Relaxed structures from a DFT study of an O vacancy holding one H in amorphous In-Ga-Zn oxide (In:Ga:Zn = 2:1:1)

They can include metastable forms and reference structures, such as a clean host or a free molecule. Learned potentials proposed many of the starting structures, and made any amorphous part.

A periodic cell (Ga18HIn36O98Zn18, charge -1), relaxed in HSE06:
171
Lattice="12.9428 0 0 0 12.9428 0 0 0 12.9428" pbc="T T T"
O 3.328 5.886 0.01
O 9.145 4.083 0.076
O 7.025 8.933 0.126
O 8.722 11.701 0.055
O 1.857 2.746 0.24
In 12.405 9.351 0.512
O 2.477 12.595 0.476
O 9.987 8.695 0.64
O 10.065 1.027 0.676
Zn 5.518 10.117 0.673
In 3.612 1.44 0.828
Zn 7.058 7.179 0.877
Zn 8.549 9.962 0.92
O 12.25 2.876 0.96
In 1.341 6.378 0.962
In 4.946 5.012 1.141
O 3.706 9.529 1.235
O 11.317 11.241 1.251
O 5.892 11.874 1.324
Ga 8.816 4.664 1.844
Zn 2.671 11.222 1.803
O 10.763 5.284 1.887
O 12.523 7.766 1.942
Zn 9.244 12.505 1.924
In 7.044 2.201 2.017
Ga 0.845 2.974 2.016
O 0.893 10.321 2.007
O 5.547 6.897 2.087
O 6.731 4.302 2.19
O 8.339 6.447 2.202
In 10.787 2.124 2.268
O 0.903 4.803 2.312
O 5.025 1.836 2.375
In 10.337 7.355 2.374
O 8.972 3.034 2.716
O 8.182 10.807 2.73
Ga 12.413 11.52 2.715
O 2.302 2.077 2.78
O 3.664 4.769 2.761
O 2.303 7.13 2.807
O 7.679 0.433 2.927
In 4.169 8.183 2.975
Ga 6.529 11.78 3.016
O 0.219 0.229 3.099
H 10.202 9.016 3.223
In 1.018 8.7 3.287
O 10.411 0.358 3.456
Zn 11.91 4.874 3.523
O 5.358 9.867 3.478
O 2.928 12.115 3.495
O 12.236 2.901 3.604
Ga 2.063 5.367 3.661
In 6.544 5.873 3.716
In 4.139 3.082 3.816
Ga 1.901 0.619 3.884
O 10.517 6.476 4.355
In 9.03 10.011 4.421
O 5.777 12.219 4.633
In 8.738 0.806 4.727
O 0.368 5.793 4.664
O 5.01 7.119 4.69
O 2.825 9.205 4.662
O 7.952 8.338 4.83
In 12.102 1.032 4.862
Zn 6.14 8.738 4.926
Ga 12.025 10.538 4.88
In 4.059 11.02 4.868
O 5.465 4.38 5.03
O 12.939 8.877 5.001
O 2.648 4.413 5.14
O 7.914 5.348 5.239
Zn 11.896 7.326 5.25
O 7.226 2.146 5.326
O 1.17 1.368 5.441
O 3.963 1.77 5.408
Zn 5.698 0.967 5.505
Zn 9.026 6.911 5.569
O 8.468 11.82 5.715
O 10.33 1.576 5.845
O 10.546 9.942 5.819
Ga 7.037 3.873 5.914
O 12.29 12.064 5.993
In 4.201 5.753 6.165
Ga 2.34 8.65 6.376
O 5.54 9.926 6.352
O 2.894 11.888 6.447
In 2.401 2.752 6.492
Ga 0.77 5.673 6.475
O 2.285 6.794 6.506
Zn 10.207 11.537 6.888
Zn 0.945 11.726 6.994
O 12.258 6.72 7.074
O 1.08 9.714 7.196
In 7.015 11.111 7.226
O 5.518 6.949 7.444
O 5.827 12.928 7.445
Ga 10.003 1.627 7.629
O 0.935 4.18 7.568
O 3.706 4.256 7.626
O 8.926 7.56 7.555
O 6.88 4.283 7.737
Ga 3.883 12.816 7.677
Ga 5.195 8.731 7.804
Zn 12.769 8.401 7.88
O 3.416 8.902 7.905
O 2.885 1.401 8.081
O 8.207 1.752 8.077
O 8.836 10.735 8.23
O 10.473 12.903 8.223
O 10.487 3.233 8.296
In 7.345 6.353 8.263
Zn 5.198 3.663 8.672
Zn 10.671 6.482 8.698
Ga 9.263 9.016 8.723
O 6.483 9.512 8.814
Ga 6.808 0.903 8.866
Zn 8.578 3.597 8.879
Zn 2.343 4.842 8.876
O 11.08 8.679 8.863
O 0.026 1.678 9.005
O 3.888 11.593 9.015
In 2.259 10.195 9.108
O 0.455 11.53 9.056
In 12.249 3.707 9.243
O 9.016 5.497 9.287
Ga 1.8 1.544 9.541
O 5.484 1.941 9.497
O 12.2 5.737 9.63
In 11.933 0.049 9.727
O 0.892 8.6 9.653
Zn 9.152 12.174 9.785
O 6.715 6.824 10.211
O 7.337 12.7 10.191
In 12.277 9.911 10.268
O 1.572 3.216 10.385
O 2.433 5.933 10.388
O 4.688 4.316 10.497
O 8.78 8.831 10.553
O 10.775 11.289 10.577
O 7.784 3.368 10.732
O 2.313 0.371 10.806
O 10.078 0.77 10.839
In 0.533 6.871 10.855
In 6.609 9.056 10.876
In 4.166 12.155 10.959
In 4.812 6.285 11.085
O 4.588 8.294 11.188
O 2.638 10.688 11.221
O 11.409 3.35 11.257
In 8.071 5.402 11.299
In 5.86 2.618 11.473
O 11.781 8.337 11.617
O 5.711 10.867 11.691
O 12.727 0.364 11.786
In 2.804 4.176 11.81
Ga 9.966 8.123 11.805
In 9.243 2.244 11.99
O 9.785 6.337 11.969
Ga 1.354 12.153 11.976
O 4.957 0.706 12.117
In 0.126 2.377 12.053
O 0.137 10.755 12.063
In 3.026 8.972 12.281
O 0.216 5.447 12.424
In 6.872 12.557 12.434
In 10.802 12.336 12.456
O 6.371 5.752 12.587
O 1.294 8.038 12.645
In 11.175 4.89 12.741
O 7.318 1.698 12.893
O 4.483 3.267 12.931

A periodic cell (Ga18HIn36O98Zn18, charge +1), relaxed in r2SCAN:
171
Lattice="12.9428 0 0 0 12.9428 0 0 0 12.9428" pbc="T T T"
O 4.486 3.225 0.017
O 3.33 5.854 0.014
O 9.155 4.156 0.104
O 8.775 11.646 0.088
O 1.841 2.669 0.195
O 7.009 8.916 0.157
In 12.46 9.315 0.486
O 2.468 12.579 0.495
O 10.112 0.982 0.675
O 9.92 8.631 0.675
In 3.66 1.379 0.839
Zn 5.568 10.115 0.756
O 12.233 2.975 0.908
In 1.382 6.392 0.939
Zn 7.038 7.178 0.899
Zn 8.513 9.936 0.989
In 4.963 4.972 1.135
O 3.76 9.492 1.237
O 11.327 11.199 1.372
O 5.912 11.888 1.38
O 1.027 10.251 1.842
Zn 2.796 11.177 1.763
Ga 0.909 2.906 1.919
Ga 8.826 4.682 1.904
In 7.122 2.178 2.015
O 10.782 5.347 1.973
O 12.506 7.766 1.99
Zn 9.351 12.424 1.962
O 5.515 6.866 2.089
In 10.833 2.091 2.236
O 6.76 4.272 2.229
O 1.015 4.74 2.243
O 8.326 6.472 2.243
O 5.109 1.751 2.377
In 10.329 7.432 2.416
Ga 12.663 11.434 2.604
O 2.378 2.045 2.739
O 9.048 3.043 2.753
O 3.753 4.735 2.843
O 2.272 7.118 2.806
O 8.208 10.786 2.779
O 7.78 0.436 2.938
In 4.133 8.156 2.974
H 10.244 9.292 3.118
Ga 6.626 11.82 3.052
O 0.288 0.115 3.157
Zn 12.151 4.771 3.249
In 0.928 8.718 3.347
O 3.016 12.093 3.45
O 10.492 0.341 3.49
O 12.395 2.808 3.514
O 5.314 9.819 3.474
Ga 2.142 5.354 3.591
In 6.492 5.843 3.712
Ga 1.983 0.587 3.817
In 4.271 2.995 3.796
O 12.573 10.205 4.03
O 0.247 5.88 4.515
O 10.157 7.206 4.5
In 9.339 10.133 4.455
O 2.648 9.173 4.63
In 8.802 0.906 4.731
O 5.047 7.152 4.722
O 5.878 12.163 4.694
In 12.116 1.011 4.838
Zn 6.124 8.768 4.927
In 4.085 10.985 4.852
O 5.421 4.386 5.07
O 2.417 4.479 5.197
O 7.235 2.236 5.284
O 7.82 5.55 5.335
O 1.27 1.332 5.418
O 4.041 1.748 5.422
Zn 11.592 6.777 5.453
O 7.872 9.098 5.497
Zn 5.803 0.929 5.565
O 8.605 11.919 5.687
O 10.397 1.69 5.844
Zn 8.714 7.284 5.779
Ga 12.414 10.46 5.832
Ga 7.037 3.947 5.944
O 10.669 10.013 6.113
In 4.235 5.781 6.225
O 12.535 12.256 6.176
Ga 0.955 5.475 6.272
Ga 2.229 8.577 6.349
O 5.301 9.9 6.359
O 3 11.848 6.449
In 2.51 2.74 6.509
O 2.34 6.747 6.475
O 0.514 9.188 6.649
Zn 1.326 12.751 6.782
In 7.092 10.859 6.948
O 12.422 6.375 7.014
Zn 10.077 11.585 7.02
O 5.914 12.844 7.414
Ga 9.988 1.667 7.623
O 0.985 4.056 7.551
O 3.714 4.188 7.626
O 5.287 6.988 7.623
O 8.662 7.63 7.675
Ga 4.049 12.689 7.708
O 6.813 4.31 7.761
Ga 4.973 8.812 7.881
O 3.15 9.04 7.871
O 2.693 1.119 7.964
O 8.168 1.77 8.045
Zn 12.63 7.965 8.018
O 10.423 0.009 8.249
O 10.441 3.271 8.316
In 7.178 6.38 8.35
O 8.752 10.732 8.294
Zn 5.2 3.596 8.693
Ga 9.193 9.006 8.78
O 6.367 9.501 8.803
Ga 6.819 0.832 8.851
Zn 8.517 3.575 8.891
Zn 2.324 4.789 8.875
O 0.018 1.633 8.973
O 10.962 8.426 8.992
In 12.271 3.718 9.121
O 0.361 11.4 9.071
O 3.925 11.518 9.071
In 2.152 10.318 9.177
O 8.851 5.448 9.35
Ga 1.785 1.502 9.538
O 5.418 1.836 9.453
Zn 10.494 6.395 9.484
O 12.279 5.747 9.637
O 0.84 8.57 9.558
In 11.908 0.007 9.718
Zn 9.093 12.147 9.84
In 12.202 9.854 10.228
O 1.604 3.202 10.33
O 6.68 6.846 10.315
O 7.324 12.747 10.281
O 2.492 5.904 10.37
O 4.721 4.261 10.511
O 10.706 11.233 10.539
O 8.728 8.875 10.622
O 2.322 0.347 10.802
O 7.773 3.309 10.755
O 10.098 0.724 10.861
In 0.614 6.869 10.862
In 6.558 9.069 10.872
In 4.178 12.142 11.004
In 4.754 6.278 11.061
O 4.512 8.307 11.071
O 11.363 3.385 11.198
O 2.571 10.711 11.277
In 8.023 5.357 11.369
In 5.87 2.551 11.462
O 9.909 6.32 11.68
O 11.766 8.327 11.657
O 12.731 0.379 11.78
In 2.833 4.111 11.807
Ga 9.928 8.151 11.836
O 5.693 10.851 11.758
In 9.284 2.237 11.982
In 0.083 2.405 11.981
Ga 1.327 12.153 11.999
O 0.005 10.815 12.056
O 4.984 0.687 12.159
In 3.066 8.992 12.293
O 0.244 5.439 12.426
In 10.849 12.253 12.462
In 6.92 12.534 12.479
O 6.355 5.735 12.63
O 1.304 8.052 12.613
In 11.196 4.895 12.747
O 7.369 1.685 12.911

A periodic cell (Ga18HIn36O98Zn18, charge +1), relaxed in HSE06:
171
Lattice="12.9428 0 0 0 12.9428 0 0 0 12.9428" pbc="T T T"
O 4.497 3.217 -0.001
O 3.335 5.819 0.014
O 9.175 4.15 0.091
O 8.762 11.664 0.101
O 1.842 2.676 0.16
O 6.994 8.921 0.166
In 12.491 9.316 0.484
O 2.494 12.582 0.478
O 10.103 0.991 0.687
O 9.855 8.597 0.702
In 3.672 1.381 0.819
Zn 5.558 10.122 0.753
O 12.244 2.948 0.907
In 1.408 6.373 0.928
Zn 7.03 7.179 0.908
Zn 8.497 9.951 1.001
In 4.967 4.957 1.132
O 3.756 9.486 1.234
O 11.348 11.184 1.342
O 5.919 11.893 1.373
O 1.034 10.258 1.841
Zn 2.801 11.184 1.759
Ga 0.921 2.909 1.884
Ga 8.848 4.691 1.887
In 7.119 2.194 2.003
O 10.788 5.357 1.955
O 12.493 7.802 2.004
Zn 9.322 12.453 1.968
O 5.505 6.847 2.09
In 10.828 2.096 2.238
O 6.744 4.266 2.224
O 1.016 4.736 2.234
O 8.323 6.457 2.247
O 5.105 1.769 2.358
In 10.327 7.435 2.424
Ga 12.656 11.422 2.597
O 2.37 2.034 2.699
O 9.047 3.056 2.725
O 3.739 4.717 2.828
O 2.267 7.112 2.798
O 8.2 10.822 2.793
O 7.769 0.475 2.954
In 4.131 8.136 2.971
Ga 6.627 11.865 3.043
O 0.264 0.106 3.15
H 10.221 9.317 3.13
Zn 12.152 4.752 3.236
In 0.941 8.732 3.329
O 10.473 0.36 3.495
O 12.372 2.798 3.513
O 5.275 9.798 3.483
O 2.991 12.091 3.453
Ga 2.136 5.346 3.589
In 6.492 5.83 3.702
Ga 1.959 0.591 3.779
In 4.278 2.998 3.784
O 12.586 10.202 4.024
O 0.251 5.845 4.517
O 10.167 7.202 4.498
In 9.314 10.138 4.465
O 2.628 9.164 4.633
O 5.053 7.138 4.71
O 5.843 12.182 4.662
In 8.798 0.901 4.751
In 12.112 1.012 4.829
In 4.082 10.986 4.834
Zn 6.105 8.772 4.935
O 5.425 4.39 5.06
O 2.43 4.491 5.197
O 7.25 2.233 5.316
O 7.819 5.546 5.312
O 1.278 1.354 5.382
O 4.054 1.785 5.418
Zn 11.617 6.76 5.43
O 7.863 9.091 5.489
Zn 5.801 0.931 5.571
O 8.568 11.921 5.707
Zn 8.712 7.28 5.774
Ga 12.414 10.472 5.819
O 10.401 1.647 5.864
Ga 7.038 3.956 5.936
O 10.667 10.058 6.093
In 4.239 5.786 6.217
O 12.569 12.265 6.151
Ga 0.966 5.478 6.28
Ga 2.211 8.579 6.352
O 5.306 9.913 6.368
O 3.029 11.858 6.428
In 2.52 2.753 6.495
O 2.349 6.752 6.468
O 0.503 9.202 6.655
Zn 1.364 12.772 6.716
O 12.441 6.392 7.006
In 7.09 10.839 6.977
Zn 10.048 11.592 7.034
O 5.912 12.842 7.426
O 0.991 4.05 7.543
Ga 10.002 1.659 7.642
O 3.724 4.194 7.615
O 5.296 6.997 7.602
O 8.639 7.637 7.678
Ga 4.05 12.683 7.707
O 6.825 4.325 7.751
O 2.688 1.121 7.946
Ga 4.96 8.812 7.876
O 3.137 9.056 7.871
Zn 12.616 7.977 8.025
O 8.189 1.765 8.069
O 10.438 0.003 8.274
O 10.459 3.267 8.313
O 8.743 10.716 8.308
In 7.173 6.383 8.357
Zn 5.212 3.612 8.687
Ga 9.182 8.992 8.8
O 6.335 9.501 8.823
Ga 6.825 0.835 8.853
Zn 8.53 3.579 8.893
Zn 2.336 4.759 8.884
O 0.012 1.636 9.034
O 10.951 8.427 9.013
In 12.275 3.716 9.125
O 0.344 11.373 9.107
O 3.892 11.533 9.074
In 2.136 10.313 9.191
O 5.439 1.853 9.449
O 8.847 5.453 9.355
Ga 1.795 1.494 9.529
Zn 10.5 6.391 9.518
O 12.289 5.739 9.639
O 0.826 8.562 9.578
In 11.919 12.934 9.743
Zn 9.109 12.157 9.857
O 1.657 3.194 10.307
O 6.671 6.836 10.313
In 12.194 9.846 10.257
O 7.339 12.76 10.284
O 2.497 5.893 10.377
O 4.734 4.269 10.512
O 8.712 8.863 10.638
O 10.717 11.243 10.578
O 2.313 0.327 10.787
O 7.778 3.312 10.769
O 10.111 0.739 10.888
In 0.634 6.851 10.856
In 6.546 9.063 10.883
In 4.173 12.131 11.003
In 4.766 6.269 11.082
O 4.525 8.283 11.129
O 11.409 3.397 11.196
O 2.596 10.695 11.273
In 8.022 5.356 11.362
In 5.875 2.547 11.451
O 9.902 6.321 11.678
O 11.74 8.35 11.691
O 5.697 10.858 11.749
O 12.731 0.361 11.803
In 2.856 4.096 11.789
Ga 9.911 8.15 11.864
In 9.264 2.229 11.997
In 0.082 2.382 11.976
Ga 1.336 12.146 11.997
O 4.984 0.685 12.134
O 0.056 10.787 12.051
In 3.06 8.991 12.3
O 0.225 5.472 12.438
In 10.835 12.269 12.48
In 6.912 12.533 12.469
O 6.366 5.729 12.632
O 1.318 8.032 12.613
In 11.2 4.898 12.73
O 7.358 1.68 12.911

A periodic cell (Ga18HIn36O98Zn18, charge +1), relaxed in r2SCAN:
171
Lattice="12.9428 0 0 0 12.9428 0 0 0 12.9428" pbc="T T T"
O 4.467 3.152 0.007
O 3.311 5.765 0.02
O 1.818 2.619 0.146
O 9.161 3.979 0.148
O 6.961 8.877 0.191
O 2.405 12.502 0.469
O 10.046 0.957 0.615
In 12.357 9.341 0.572
O 9.979 8.676 0.73
Zn 5.454 10.104 0.745
In 3.62 1.305 0.826
O 12.226 2.944 0.839
In 1.376 6.331 0.906
Zn 7.03 7.111 0.869
Zn 8.478 9.919 0.922
In 4.962 4.893 1.125
O 3.619 9.511 1.296
O 11.161 11.242 1.271
O 5.996 11.808 1.392
Zn 2.456 11.15 1.827
Ga 0.903 2.866 1.867
Ga 8.772 4.538 1.915
Zn 9.307 12.375 1.853
In 7.087 2.059 1.971
O 10.753 5.182 2.036
O 12.483 7.682 1.975
In 10.839 2.062 2.147
O 5.513 6.806 2.072
O 6.763 4.171 2.241
O 1.028 4.697 2.229
O 8.316 6.363 2.214
O 0.688 10.283 2.167
In 10.315 7.249 2.251
O 5.089 1.658 2.373
O 2.355 1.963 2.674
O 9.028 2.9 2.803
O 3.782 4.63 2.83
O 2.374 7.031 2.774
O 8.339 10.666 2.766
O 7.797 0.337 2.906
Ga 12.036 11.473 2.881
In 4.212 8.168 2.962
Ga 6.711 11.648 3.064
O 0.231 12.917 3.211
Zn 12.175 4.704 3.29
In 1.069 8.575 3.269
O 10.562 0.323 3.397
O 12.427 2.751 3.437
O 3.049 12.076 3.426
O 5.438 9.835 3.458
Ga 2.191 5.283 3.552
In 6.522 5.824 3.688
Ga 1.928 0.515 3.75
In 4.338 2.934 3.803
H 11.932 9.461 4.155
O 10.149 7.768 4.286
In 9.65 10.229 4.41
O 0.199 5.899 4.48
In 8.869 1.02 4.596
O 2.744 9.166 4.635
O 5.118 7.187 4.7
O 12.633 9.057 4.737
In 12.157 1.025 4.817
In 4.15 10.977 4.816
O 6.022 12.106 4.756
Zn 6.249 8.757 4.934
O 5.469 4.418 5.064
O 2.426 4.517 5.193
Zn 11.71 7.214 5.202
O 7.28 2.281 5.261
O 7.923 5.598 5.274
O 1.313 1.367 5.36
O 8.005 9.248 5.428
O 4.116 1.78 5.478
Zn 5.876 0.95 5.562
O 8.774 12.032 5.588
Zn 8.768 7.392 5.692
O 10.451 1.742 5.775
Ga 7.097 4.004 5.935
O 12.694 12.188 6.078
Ga 0.853 5.573 6.248
In 4.229 5.796 6.198
Ga 12.528 10.391 6.196
O 10.768 10.001 6.328
O 2.31 6.781 6.443
Ga 2.369 8.613 6.386
O 5.412 9.898 6.365
O 3.103 11.858 6.403
In 2.516 2.79 6.486
In 7.169 11.042 6.623
Zn 1.446 12.791 6.685
O 12.321 6.611 6.868
Zn 10.079 11.616 7.032
O 0.867 9.459 7.096
O 5.953 12.883 7.384
O 0.937 4.155 7.509
O 5.38 6.963 7.529
Ga 9.992 1.724 7.552
O 3.705 4.22 7.624
O 8.849 7.567 7.646
Ga 4.095 12.717 7.693
O 6.872 4.357 7.753
O 2.686 1.124 7.917
Ga 5.128 8.794 7.873
O 3.316 8.966 7.928
O 8.187 1.807 8.026
Zn 12.733 7.965 8.105
O 10.458 0.079 8.177
O 10.432 3.346 8.22
O 8.654 10.799 8.222
In 7.234 6.447 8.377
Zn 5.228 3.642 8.665
Ga 6.84 0.865 8.827
Ga 9.138 9.084 8.755
O 0 1.666 8.932
Zn 8.543 3.628 8.882
Zn 2.296 4.827 8.859
O 10.966 8.551 8.946
O 6.558 9.198 8.874
Zn 10.485 6.526 8.957
O 3.908 11.518 9.023
In 12.239 3.765 9.102
In 2.118 10.277 9.055
O 0.332 11.398 9.133
O 5.414 1.855 9.396
O 8.925 5.503 9.407
Ga 1.765 1.493 9.492
O 12.219 5.837 9.516
In 11.898 0.017 9.662
O 0.859 8.551 9.658
Zn 9.055 12.152 9.798
O 1.595 3.197 10.282
O 6.654 6.742 10.347
In 12.189 9.849 10.273
O 7.296 12.772 10.264
O 2.44 5.893 10.392
O 4.685 4.228 10.499
O 10.676 11.239 10.475
O 8.745 8.822 10.628
O 7.747 3.309 10.724
O 2.293 0.354 10.779
O 10.07 0.732 10.784
In 0.53 6.85 10.894
In 6.558 8.983 10.941
In 4.121 12.096 10.969
O 11.379 3.398 11.126
In 4.718 6.231 11.096
O 4.524 8.249 11.218
O 2.518 10.684 11.199
In 5.829 2.511 11.427
In 8.024 5.332 11.38
O 12.694 0.354 11.721
O 11.748 8.287 11.679
O 5.631 10.799 11.747
In 2.823 4.054 11.778
In 9.204 2.175 11.934
In 0.075 2.378 11.905
Ga 9.929 8.092 11.851
Ga 1.283 12.125 11.944
O 4.933 0.63 12.134
O 9.73 6.309 12.122
O 12.923 10.777 12.111
In 2.997 9.007 12.284
O 0.185 5.405 12.414
In 10.798 12.255 12.377
In 6.86 12.479 12.437
O 6.341 5.651 12.647
O 1.268 8.046 12.684
In 11.153 4.808 12.755
O 7.303 1.635 12.863
O 8.712 11.606 12.922

A periodic cell (Ga18HIn36O98Zn18, charge +1), relaxed in HSE06:
171
Lattice="12.9428 0 0 0 12.9428 0 0 0 12.9428" pbc="T T T"
O 3.316 5.737 0.016
O 1.814 2.629 0.112
O 9.183 3.98 0.129
O 6.948 8.891 0.209
O 2.422 12.503 0.459
O 10.034 0.967 0.628
In 12.366 9.342 0.569
O 9.926 8.643 0.746
In 3.623 1.311 0.813
O 12.226 2.923 0.825
Zn 5.447 10.115 0.772
In 1.405 6.316 0.894
Zn 7.012 7.118 0.878
Zn 8.472 9.938 0.933
In 4.96 4.885 1.125
O 11.17 11.228 1.245
O 3.61 9.504 1.301
O 5.991 11.827 1.399
Ga 0.899 2.869 1.835
Zn 2.462 11.154 1.824
Ga 8.784 4.553 1.889
Zn 9.291 12.408 1.864
In 7.076 2.084 1.97
O 10.761 5.199 2.008
O 12.466 7.723 1.987
In 10.829 2.079 2.143
O 5.499 6.794 2.08
O 6.755 4.18 2.229
O 1.028 4.694 2.211
O 8.319 6.36 2.204
O 0.686 10.289 2.171
In 10.317 7.252 2.267
O 5.078 1.693 2.362
O 2.332 1.943 2.627
O 9.026 2.929 2.779
O 3.756 4.626 2.816
O 2.359 7.034 2.772
O 8.335 10.719 2.768
O 7.781 0.387 2.926
Ga 12.03 11.442 2.867
In 4.204 8.149 2.975
Ga 6.719 11.703 3.062
O 0.2 12.899 3.212
Zn 12.175 4.692 3.267
In 1.071 8.588 3.258
O 10.534 0.364 3.399
O 12.415 2.743 3.421
O 3.025 12.074 3.435
O 5.4 9.823 3.454
Ga 2.166 5.282 3.556
Ga 1.9 0.516 3.714
In 6.53 5.823 3.679
In 4.333 2.955 3.796
H 11.911 9.384 4.172
O 10.178 7.708 4.298
In 9.669 10.294 4.402
O 0.229 5.852 4.476
In 8.873 1.038 4.614
O 2.731 9.161 4.638
O 5.141 7.185 4.695
O 12.64 9.037 4.735
O 6.013 12.107 4.748
In 12.151 1.019 4.802
In 4.15 10.975 4.799
Zn 6.253 8.78 4.917
O 5.475 4.428 5.049
O 2.444 4.509 5.189
Zn 11.747 7.171 5.195
O 1.316 1.376 5.329
O 7.294 2.286 5.284
O 7.917 5.605 5.258
O 8.025 9.278 5.375
O 4.126 1.81 5.462
Zn 5.873 0.956 5.566
O 8.771 12.053 5.602
Zn 8.778 7.419 5.69
O 10.466 1.714 5.796
Ga 7.102 4.019 5.922
O 12.721 12.182 6.054
In 4.248 5.801 6.192
Ga 12.535 10.391 6.176
Ga 0.889 5.56 6.252
O 10.779 10.018 6.324
O 2.34 6.777 6.422
Ga 2.359 8.609 6.389
O 5.437 9.903 6.37
O 3.134 11.861 6.383
In 2.529 2.79 6.474
In 7.182 11.04 6.607
Zn 1.478 12.794 6.626
O 12.376 6.602 6.86
O 0.854 9.451 7.092
Zn 10.069 11.607 7.056
O 5.951 12.886 7.39
O 0.954 4.137 7.505
O 5.375 6.973 7.526
Ga 10.008 1.709 7.571
O 3.721 4.22 7.607
O 8.759 7.608 7.638
O 6.879 4.361 7.739
Ga 4.098 12.703 7.692
O 2.689 1.121 7.9
Ga 5.124 8.802 7.874
O 3.31 8.99 7.92
O 8.207 1.792 8.048
Zn 12.697 7.968 8.108
O 10.472 0.068 8.205
O 10.45 3.331 8.229
O 8.637 10.787 8.224
In 7.216 6.44 8.376
Zn 5.237 3.647 8.662
Ga 6.844 0.862 8.831
Ga 9.096 9.07 8.775
Zn 8.551 3.621 8.881
Zn 2.321 4.787 8.871
O 6.508 9.219 8.922
O 0.002 1.661 8.991
O 10.927 8.521 8.975
O 3.872 11.533 9.032
In 12.253 3.762 9.092
Zn 10.488 6.513 9.086
In 2.102 10.264 9.073
O 0.318 11.369 9.161
O 5.434 1.866 9.401
O 8.906 5.503 9.394
Ga 1.782 1.481 9.484
O 12.245 5.828 9.522
In 11.91 0.001 9.686
O 0.833 8.544 9.664
Zn 9.066 12.16 9.81
O 1.661 3.187 10.253
O 6.643 6.727 10.341
In 12.175 9.84 10.294
O 7.309 12.785 10.274
O 2.451 5.885 10.395
O 4.697 4.234 10.501
O 10.683 11.248 10.507
O 8.72 8.82 10.65
O 7.747 3.312 10.738
O 2.279 0.331 10.77
O 10.079 0.749 10.814
In 0.559 6.84 10.89
In 6.536 8.986 10.966
In 4.112 12.086 10.975
O 11.446 3.418 11.11
In 4.724 6.223 11.108
O 2.535 10.664 11.199
O 4.533 8.226 11.284
In 5.826 2.509 11.421
In 8.011 5.335 11.367
O 12.69 0.335 11.743
O 11.726 8.309 11.704
In 2.842 4.041 11.766
O 5.621 10.809 11.761
In 0.078 2.353 11.893
Ga 9.911 8.093 11.872
Ga 1.286 12.113 11.947
In 9.169 2.162 11.954
O 9.747 6.292 12.042
O 4.924 0.631 12.118
O 0.022 10.746 12.11
In 2.995 9.007 12.299
O 0.172 5.444 12.426
In 10.778 12.273 12.392
In 6.844 12.48 12.437
In 11.162 4.809 12.726
O 6.345 5.653 12.65
O 1.284 8.027 12.684
O 7.283 1.636 12.872
O 4.472 3.149 12.939
O 8.695 11.629 12.935
